Relaxed surfaces of TlScSe2 (R-3m)

Miller indices refer to the conventional cell with roughly a = 3.9 Å, c = 22.8 Å. A slab's termination, or an adsorbate's site, needn't be the most stable one. Unless it was free, the lattice is the bulk crystal's, which may come from another functional.

A (0001) slab (4 Sc, 8 Se and 4 Tl atoms), relaxed in r2SCAN+rVV10:
16
Lattice="3.8743 0 0 0 6.7106 0 0 0 30.0845" pbc="T T F"
Tl 0 0.049 7.684
Se 0 2.259 9.645
Se 1.937 5.574 9.635
Sc 1.937 1.133 11.137
Sc 0 4.454 11.196
Se 1.937 3.357 12.7
Se 0 6.704 12.681
Tl 1.937 5.607 14.981
Tl 0 2.222 15.103
Se 1.937 1.125 17.403
Se 0 4.472 17.384
Sc 1.937 3.375 18.888
Sc 0 6.696 18.947
Se 0 2.255 20.449
Se 1.937 5.57 20.44
Tl 1.937 1.069 22.401

A (0001) slab (6 Sc, 12 Se and 6 Tl atoms), relaxed in r2SCAN+rVV10 with the first 10 atoms held:
24
Lattice="3.8743 0 0 0 6.7106 0 0 0 37.6768" pbc="T T F"
Tl 0 2.237 15.042
Tl 1.937 5.592 15.042
Se 1.937 1.118 17.339
Se 0 4.474 17.339
Sc 0 0 18.838
Sc 1.937 3.355 18.838
Se 0 2.237 20.337
Se 1.937 5.592 20.337
Tl 1.937 1.118 22.635
Tl 0 4.474 22.635
Tl 0 0.055 7.684
Se 0 2.26 9.65
Se 1.937 5.574 9.635
Sc 1.937 1.128 11.144
Sc 0 4.459 11.194
Se 1.937 3.36 12.698
Se 0 6.702 12.687
Se 0 0.008 24.99
Se 1.937 3.35 24.979
Sc 0 2.251 26.483
Sc 1.937 5.582 26.532
Se 1.937 1.136 28.042
Se 0 4.451 28.027
Tl 0 6.656 29.992
